Relaxed surfaces of Si3Al2Ni3 (R3m)

Miller indices refer to the conventional cell with roughly a = 3.9 Å, c = 23.9 Å. A slab's termination, or an adsorbate's site, needn't be the most stable one. Unless it was free, the lattice is the bulk crystal's, which may come from another functional.

A (0001) slab (2 Al, 3 Ni and 3 Si atoms), relaxed in RPBE with the first 4 atoms held:
8
Lattice="3.9361 0 0 -1.968 3.4087 0 0 0 20.5694" pbc="T T F"
Si 0 0 5.948
Ni 0 2.272 6.519
Al 1.968 1.136 7.352
Si 0 2.272 8.87
Ni 1.968 1.136 9.815
Si 0 0 10.775
Ni 0 2.272 11.344
Al 1.968 1.136 12.369

A (0001) slab with CO added as an adsorbate (6 Al, 1 C, 9 Ni, 1 O and 9 Si atoms), relaxed in RPBE with the first 12 atoms held:
26
Lattice="0 6.8174 0 -5.9041 3.4087 0 0 0 20.5694" pbc="T T F"
Si 0 0 5.948
Si -1.968 3.409 5.948
Si -3.936 6.817 5.948
Ni -3.936 2.272 6.519
Ni 0 2.272 6.519
Ni -1.968 5.681 6.519
Al -1.968 1.136 7.352
Al -3.936 4.545 7.352
Al 0 4.545 7.352
Si -3.936 2.272 8.87
Si 0 2.272 8.87
Si -1.968 5.681 8.87
Ni -3.884 4.516 9.833
Ni -2.008 7.921 9.849
Ni -5.897 8.008 9.849
Si -1.973 3.412 10.617
Si -3.884 6.837 10.87
Si -5.893 10.175 10.871
Ni -5.843 5.649 11.095
Ni -3.916 2.267 11.405
Ni -1.951 5.67 11.407
Al -1.861 1.295 12.529
Al -0.085 4.376 12.529
Al -3.882 4.518 12.486
C -0.134 2.352 13.143
O -4.999 5.164 13.795

A (0001) slab with CO added as an adsorbate (6 Al, 1 C, 9 Ni, 1 O and 9 Si atoms), relaxed in RPBE with the first 12 atoms held:
26
Lattice="0 6.8174 0 -5.9041 3.4087 0 0 0 20.5694" pbc="T T F"
Al -1.968 1.136 5.7
Al -3.936 4.545 5.7
Al 0 4.545 5.7
Ni -3.936 2.272 6.726
Ni 0 2.272 6.726
Ni -1.968 5.681 6.726
Si 0 0 7.294
Si -1.968 3.409 7.294
Si -3.936 6.817 7.294
Ni -1.968 1.136 8.254
Ni -3.936 4.545 8.254
Ni 0 4.545 8.254
Si -5.891 5.663 9.182
Si -1.968 5.683 9.184
Si -3.949 9.072 9.181
Al -3.888 4.539 10.705
Al -0.047 4.539 10.706
Al -1.968 7.881 10.692
Ni -5.891 5.66 11.513
Ni -3.949 9.069 11.513
Ni -1.968 5.681 11.752
Si -5.864 3.43 12.107
Si -3.976 6.839 12.105
Si -1.968 3.294 12.156
C -1.97 4.652 13.496
O -1.974 4.966 14.635
